Relaxed structures from a DFT study of gaseous PHCl2; name: dichlorophosphine

They can include metastable forms and fragments. An ion may have rearranged or come apart. Learned potentials proposed many of the starting structures.

The neutral form of PHCl2 (2 Cl, 1 H and 1 P atoms, singlet), relaxed in ωB97X-D3(BJ):
4
pbc="F F F"
P -0.491 -0.121 -0.467
H 0.73 -0.76 -0.788
Cl 0.339 1.729 -0.19
Cl -0.578 -0.848 1.445

The cation of PHCl2 (2 Cl, 1 H and 1 P atoms, charge +1, doublet), relaxed in ωB97X-D3(BJ):
4
pbc="F F F"
P -0.298 -0.077 -0.298
H 0.714 -0.833 -0.924
Cl 0.27 1.77 -0.205
Cl -0.686 -0.86 1.427

The anion of PHCl2 (2 Cl, 1 H and 1 P atoms, charge -1, doublet), relaxed in ωB97X-D3(BJ):
4
pbc="F F F"
P -0.43 0.04 -0.166
H 0.877 -0.082 0.342
Cl 0.423 1.943 -1.276
Cl -0.87 -1.901 1.1
